Relaxed point defects in NiSi (Pmmn)

Each is one defect in a periodic cell, named by the atoms that it adds and removes. Nearby atoms may have rearranged, and its site needn't be the most stable one. Unless it was free, the lattice is the bulk crystal's, which may come from another functional.

Sb in place of one Ni atom (Ni31SbSi32), relaxed in r2SCAN:
64
Lattice="0 0 9.3382 6.5438 -5.9262 -4.6691 6.5438 5.9262 4.6691" pbc="T T T"
Si 4.071 -2.197 -1.59
Si 7.364 -2.188 -1.615
Si 10.666 -2.189 -1.588
Ni 5.757 -3.698 -0.749
Ni 8.977 -3.692 -0.749
Ni 4.166 -2.316 0.719
Ni 7.364 -2.194 0.729
Sb 0.833 0.743 0.676
Ni 4.069 0.743 0.745
Ni 7.364 0.742 0.73
Ni 10.66 0.743 0.746
Si 5.759 -3.692 1.619
Si 8.976 -3.687 1.618
Si 2.625 -0.97 1.644
Si 5.718 -0.722 1.598
Si 9.01 -0.722 1.598
Si 4.122 -2.252 3.081
Si 7.362 -2.176 3.072
Si 4.058 0.743 3.051
Si 7.365 0.742 3.058
Si 10.668 0.743 3.052
Si 7.362 3.663 3.071
Si 0.823 0.743 3.199
Ni 2.433 -0.747 3.919
Ni 5.709 -0.705 3.928
Ni 9.018 -0.708 3.928
Ni 5.71 2.19 3.928
Ni 9.017 2.193 3.928
Ni 5.726 -3.661 3.957
Ni 9.011 -3.644 3.955
Ni 4.022 -2.132 5.387
Ni 7.365 -2.123 5.412
Ni 10.71 -2.125 5.388
Ni 0.825 0.743 5.384
Ni 4.041 0.743 5.404
Ni 7.364 0.742 5.396
Ni 10.688 0.743 5.404
Ni 4.023 3.617 5.387
Ni 7.365 3.61 5.411
Si 5.566 -3.478 6.313
Si 9.169 -3.47 6.313
Si 2.431 -0.753 6.288
Si 5.71 -0.688 6.275
Si 9.018 -0.685 6.275
Si 5.711 2.173 6.274
Si 9.017 2.17 6.275
Si 5.566 4.965 6.313
Si 0.829 0.744 7.554
Si 4.063 0.743 7.747
Si 7.363 0.742 7.741
Si 10.664 0.743 7.747
Si 4.072 3.682 7.748
Si 7.364 3.674 7.723
Ni 2.467 -0.794 8.625
Ni 5.716 -0.717 8.608
Ni 9.012 -0.717 8.608
Ni 5.718 2.202 8.608
Ni 9.011 2.203 8.607
Ni 5.756 5.185 8.589
Ni 7.365 3.682 10.066
Si 5.72 2.208 10.936
Si 9.009 2.207 10.936
Si 5.759 5.178 10.957
Ni 5.725 5.147 13.295

Sb in place of one Si atom (Ni32SbSi31), relaxed in r2SCAN:
64
Lattice="0 0 9.3382 6.5438 -5.9262 -4.6691 6.5438 5.9262 4.6691" pbc="T T T"
Si 4.056 -2.19 -1.617
Si 10.667 -2.19 -1.617
Si 7.362 -2.129 -1.61
Ni 5.664 -3.576 -0.718
Ni 9.059 -3.576 -0.718
Ni 4.096 -2.236 0.73
Ni 7.362 -2.177 0.734
Ni 0.818 0.741 0.667
Ni 4.053 0.741 0.735
Ni 7.362 0.741 0.731
Ni 10.67 0.741 0.735
Si 5.738 -3.683 1.615
Si 8.986 -3.683 1.615
Si 2.498 -0.829 1.58
Si 5.714 -0.72 1.604
Si 9.01 -0.72 1.604
Si 4.123 -2.254 3.052
Si 7.362 -2.188 3.064
Sb 0.818 0.741 3.099
Si 4.065 0.741 3.065
Si 7.362 0.741 3.065
Si 10.659 0.741 3.065
Si 7.362 3.669 3.064
Ni 5.739 -3.683 3.939
Ni 8.985 -3.683 3.939
Ni 5.713 -0.724 3.935
Ni 9.01 -0.724 3.935
Ni 5.713 2.206 3.935
Ni 9.01 2.206 3.935
Ni 2.516 -0.869 3.952
Ni 4.084 -2.209 5.399
Ni 7.362 -2.183 5.403
Ni 10.64 -2.209 5.399
Ni 4.058 0.741 5.394
Ni 7.362 0.741 5.396
Ni 10.666 0.741 5.394
Ni 4.084 3.691 5.399
Ni 7.362 3.665 5.403
Ni 0.818 0.741 5.506
Si 5.681 -3.615 6.249
Si 9.042 -3.615 6.249
Si 5.681 5.097 6.249
Si 2.442 -0.761 6.284
Si 5.709 -0.707 6.268
Si 9.015 -0.707 6.268
Si 5.709 2.189 6.268
Si 9.015 2.189 6.268
Si 4.058 0.741 7.733
Si 7.362 0.741 7.737
Si 10.666 0.741 7.733
Si 7.362 3.61 7.729
Si 4.056 3.672 7.721
Si 0.818 0.741 7.754
Ni 2.441 -0.762 8.608
Ni 5.704 -0.718 8.607
Ni 9.02 -0.718 8.607
Ni 5.704 2.199 8.607
Ni 9.02 2.199 8.607
Ni 5.664 5.057 8.621
Ni 7.362 3.659 10.072
Si 5.714 2.202 10.942
Si 9.01 2.202 10.942
Si 5.738 5.165 10.953
Ni 5.739 5.165 13.277
